Relaxed structures: Fd-3m ZrMo2(110) on Im-3m W(110)

1 cell of ZrMo2(110) on 6 of W(110), with [1-10] along [1-1-1]; the film is strained by +2.0% and +2.0% in the plane and −1.9% along its normal. The learned potential PET-MAD placed the film on the substrate, for up to three pairs of terminations. DFT then relaxed up to 6 Å on each side of the interface, with the rest of the substrate held and the rest of the film rigid, and the same atoms of each slab alone.

The interface (20 Mo, 36 W and 10 Zr atoms), relaxed in r2SCAN+rVV10:
66
Lattice="-5.4713 0 0 0 -7.7376 0 0 0 38.4" pbc="T T F"
W -4.559 -6.445 7.132
W -1.823 -6.445 7.132
W -5.47 -3.866 7.132
W -2.735 -3.866 7.132
W -3.647 -1.287 7.132
W -0.911 -1.287 7.132
W -5.47 -7.736 9.283
W -2.734 -7.736 9.283
W -3.646 -5.157 9.283
W -0.911 -5.157 9.283
W -4.558 -2.578 9.283
W -1.823 -2.578 9.283
W -4.559 -6.448 11.511
W -1.824 -6.448 11.511
W -2.736 -3.869 11.511
W 0 -3.869 11.511
W -3.647 -1.29 11.511
W -0.912 -1.29 11.511
W -3.647 -5.158 13.742
W -0.912 -5.158 13.749
W -1.824 -2.579 13.743
W 0 0 13.743
W -4.56 -2.576 13.754
W -2.734 -0.003 13.754
W -1.826 -6.455 15.97
W -4.565 -6.448 15.989
W -5.469 -3.862 15.97
W -2.73 -3.869 15.989
W -3.647 -1.29 15.98
W -0.912 -1.29 16.004
W -3.647 -5.159 18.18
W -0.911 -5.158 18.207
W -4.535 -2.574 18.229
W -1.825 -2.567 18.197
W -5.47 -0.013 18.197
W -2.76 -0.006 18.229
Mo -1.794 -6.394 20.35
Mo -0.029 -3.923 20.351
Mo -0.912 -1.29 20.449
Mo -3.647 -1.29 20.544
Zr -4.578 -6.493 20.717
Zr -2.717 -3.824 20.716
Mo -2.245 -7.459 22.43
Mo -5.05 -2.854 22.429
Mo -0.914 -5.158 23.332
Mo -3.65 -5.156 23.421
Zr -2.273 -2.286 23.567
Zr -5.024 -0.29 23.567
Mo -2.281 -7.091 24.834
Mo -5.017 -3.223 24.834
Mo -0.913 -1.289 26.15
Zr -5.017 -6.12 26.151
Zr -2.282 -4.195 26.15
Mo -3.65 -1.287 26.151
Mo -2.281 -7.079 27.45
Mo -5.017 -3.237 27.451
Zr -2.279 -2.228 28.746
Zr -5.015 -0.344 28.744
Mo -3.646 -5.155 28.808
Mo -0.911 -5.158 28.806
Mo -2.278 -7.108 30.154
Mo -5.007 -3.205 30.155
Zr -5.013 -6.184 31.222
Zr -2.274 -4.126 31.222
Mo -3.645 -1.284 31.191
Mo -0.894 -1.29 31.188

The strained slab of Fd-3m ZrMo2(110) alone (20 Mo and 10 Zr atoms), relaxed in r2SCAN+rVV10:
30
Lattice="-5.4713 0 0 0 -7.7376 0 0 0 25.6" pbc="T T F"
Mo -2.285 -7.111 7.098
Mo -5.02 -3.182 7.097
Mo -3.654 -1.278 8.121
Mo -0.919 -1.277 8.121
Zr -5.022 -6.108 8.255
Zr -2.287 -4.184 8.255
Mo -2.287 -7.068 9.487
Mo -5.022 -3.224 9.486
Mo -3.655 -5.146 10.836
Mo -0.919 -5.146 10.836
Zr -2.288 -2.228 10.788
Zr -5.023 -0.327 10.788
Mo -2.287 -7.08 12.112
Mo -5.023 -3.212 12.111
Zr -5.023 -6.109 13.429
Zr -2.288 -4.184 13.428
Mo -3.656 -1.276 13.429
Mo -0.918 -1.278 13.428
Mo -2.287 -7.068 14.728
Mo -5.023 -3.226 14.729
Zr -2.285 -2.217 16.024
Zr -5.021 -0.333 16.022
Mo -3.652 -5.144 16.086
Mo -0.917 -5.147 16.084
Mo -2.284 -7.097 17.432
Mo -5.013 -3.194 17.433
Zr -5.019 -6.173 18.5
Zr -2.28 -4.115 18.5
Mo -3.651 -1.272 18.469
Mo -0.9 -1.278 18.465

The interface (20 Mo, 36 W and 10 Zr atoms), relaxed in r2SCAN+rVV10:
66
Lattice="-5.4713 0 0 0 -7.7376 0 0 0 38.4" pbc="T T F"
W -4.559 -6.445 6.793
W -1.823 -6.445 6.793
W -5.47 -3.866 6.793
W -2.735 -3.866 6.793
W -3.647 -1.287 6.793
W -0.911 -1.287 6.793
W -5.47 -7.736 8.944
W -2.734 -7.736 8.944
W -3.646 -5.157 8.944
W -0.911 -5.157 8.944
W -4.558 -2.578 8.944
W -1.823 -2.578 8.944
W -4.559 -6.448 11.172
W -1.824 -6.448 11.172
W -2.736 -3.869 11.172
W 0 -3.869 11.172
W -3.647 -1.29 11.172
W -0.912 -1.29 11.172
W -2.74 -7.736 13.419
W -0.004 -7.734 13.397
W -3.644 -5.162 13.397
W -0.908 -5.16 13.419
W -4.559 -2.579 13.411
W -1.824 -2.579 13.398
W -2.727 -3.877 15.639
W 0 -3.88 15.622
W -3.648 -1.278 15.623
W -0.921 -1.281 15.639
W -4.56 -6.448 15.671
W -1.824 -6.448 15.664
W -0.006 -7.722 17.843
W -3.642 -5.172 17.843
W -4.56 -2.579 17.796
W -1.824 -2.579 17.806
W -0.908 -5.102 17.951
W -2.74 -0.055 17.951
Mo -1.825 -6.446 20.038
Mo -4.561 -6.446 20.054
Zr -3.161 -3.567 20.173
Zr -0.489 -1.587 20.173
Mo -0.467 -4.511 21.254
Mo -3.184 -0.642 21.254
Zr -0.459 -7.387 22.658
Zr -3.193 -5.503 22.658
Mo -4.561 -2.577 22.654
Mo -1.826 -2.576 22.653
Mo -0.46 -4.52 23.942
Mo -3.192 -0.633 23.942
Mo -4.56 -6.446 25.253
Mo -1.827 -6.444 25.255
Zr -3.194 -3.539 25.254
Zr -0.458 -1.613 25.254
Mo -0.458 -4.511 26.569
Mo -3.194 -0.642 26.57
Zr -0.456 -7.398 27.896
Zr -3.192 -5.488 27.894
Mo -4.558 -2.575 27.867
Mo -1.822 -2.575 27.866
Mo -0.453 -4.486 29.185
Mo -3.188 -0.665 29.184
Zr -3.189 -3.534 30.428
Zr -0.451 -1.618 30.431
Mo -4.553 -6.449 30.515
Mo -1.817 -6.448 30.517
Mo -0.445 -4.593 31.58
Mo -3.184 -0.564 31.586

The strained slab of Fd-3m ZrMo2(110) alone (20 Mo and 10 Zr atoms), relaxed in r2SCAN+rVV10:
30
Lattice="-5.4713 0 0 0 -7.7376 0 0 0 25.6" pbc="T T F"
Mo -4.513 -6.519 7.074
Mo -1.757 -6.371 7.093
Zr -3.175 -3.569 7.101
Zr -0.439 -1.571 7.1
Mo -0.457 -4.559 8.239
Mo -3.194 -0.569 8.227
Mo -4.576 -2.583 9.538
Mo -1.841 -2.556 9.541
Zr -0.461 -7.39 9.566
Zr -3.199 -5.491 9.563
Mo -0.466 -4.507 10.89
Mo -3.2 -0.642 10.885
Mo -4.565 -6.444 12.172
Mo -1.832 -6.442 12.174
Zr -3.199 -3.537 12.173
Zr -0.463 -1.612 12.173
Mo -0.463 -4.509 13.488
Mo -3.199 -0.64 13.488
Zr -0.461 -7.396 14.815
Zr -3.197 -5.487 14.813
Mo -4.563 -2.574 14.786
Mo -1.827 -2.573 14.785
Mo -0.458 -4.484 16.104
Mo -3.193 -0.663 16.103
Zr -3.194 -3.532 17.347
Zr -0.456 -1.616 17.35
Mo -4.559 -6.447 17.434
Mo -1.822 -6.446 17.436
Mo -0.45 -4.591 18.499
Mo -3.189 -0.562 18.505

The interface (20 Mo, 36 W and 10 Zr atoms), relaxed in r2SCAN+rVV10:
66
Lattice="-5.4713 0 0 0 -7.7376 0 0 0 38.4" pbc="T T F"
W -4.559 -6.445 6.68
W -1.823 -6.445 6.68
W -5.47 -3.866 6.68
W -2.735 -3.866 6.68
W -3.647 -1.287 6.68
W -0.911 -1.287 6.68
W -5.47 -7.736 8.832
W -2.734 -7.736 8.832
W -3.646 -5.157 8.832
W -0.911 -5.157 8.832
W -4.558 -2.578 8.832
W -1.823 -2.578 8.832
W -4.559 -6.448 11.059
W -1.824 -6.448 11.059
W -2.736 -3.869 11.059
W 0 -3.869 11.059
W -3.647 -1.29 11.059
W -0.912 -1.29 11.059
W -2.74 -7.736 13.3
W -0.003 -7.733 13.291
W -3.65 -5.158 13.29
W -0.911 -5.162 13.294
W -4.559 -2.572 13.291
W -1.825 -2.575 13.293
W -1.837 -6.458 15.533
W -5.468 -3.86 15.502
W -2.737 -3.864 15.519
W -3.646 -1.261 15.532
W -0.918 -1.273 15.534
W -4.558 -6.45 15.564
W -0.959 -5.181 17.682
W -4.532 -2.533 17.685
W -1.823 -2.513 17.706
W -5.468 -7.694 17.782
W -3.626 -5.143 17.754
W -2.737 -0.018 17.933
Mo -0.125 -3.918 19.595
Mo -4.503 -6.304 20.121
Mo -1.809 -6.321 20.145
Zr -2.953 -3.389 20.3
Zr -0.4 -1.28 20.283
Mo -3.099 -0.4 21.489
Mo -0.392 -4.377 21.86
Zr -0.392 -7.21 22.909
Zr -3.121 -5.335 22.92
Mo -4.463 -2.312 22.916
Mo -1.758 -2.32 22.925
Mo -3.128 -0.447 24.233
Mo -0.395 -4.305 24.3
Mo -4.493 -6.267 25.56
Mo -1.759 -6.266 25.562
Zr -3.126 -3.361 25.561
Zr -0.391 -1.435 25.561
Mo -0.389 -4.308 26.842
Mo -3.126 -0.481 26.858
Zr -0.388 -7.253 28.208
Zr -3.124 -5.36 28.165
Mo -4.473 -2.392 28.186
Mo -1.771 -2.392 28.188
Mo -0.39 -4.387 29.405
Mo -3.112 -0.53 29.609
Mo -4.439 -6.412 30.71
Mo -1.794 -6.415 30.728
Zr -3.124 -3.561 30.708
Zr -0.383 -1.574 30.701
Mo -0.396 -4.585 31.756

The strained slab of Fd-3m ZrMo2(110) alone (20 Mo and 10 Zr atoms), relaxed in r2SCAN+rVV10:
30
Lattice="-5.4713 0 0 0 -7.7376 0 0 0 25.6" pbc="T T F"
Mo -0.416 -4.432 6.535
Mo -1.818 -6.251 7.584
Mo -4.489 -6.25 7.583
Zr -3.153 -3.422 7.683
Zr -0.417 -1.438 7.686
Mo -3.153 -0.315 8.808
Mo -0.418 -4.287 8.951
Zr -0.418 -7.171 10.166
Zr -3.153 -5.28 10.196
Mo -4.512 -2.333 10.189
Mo -1.794 -2.332 10.189
Mo -0.418 -4.304 11.528
Mo -3.153 -0.425 11.486
Mo -4.52 -6.232 12.801
Mo -1.786 -6.231 12.802
Zr -3.153 -3.325 12.802
Zr -0.417 -1.4 12.802
Mo -0.416 -4.272 14.083
Mo -3.153 -0.446 14.099
Zr -0.414 -7.218 15.449
Zr -3.151 -5.325 15.406
Mo -4.5 -2.357 15.427
Mo -1.797 -2.357 15.429
Mo -0.417 -4.352 16.645
Mo -3.139 -0.495 16.85
Zr -3.151 -3.526 17.949
Zr -0.41 -1.539 17.942
Mo -4.465 -6.377 17.951
Mo -1.821 -6.38 17.969
Mo -0.423 -4.55 18.997
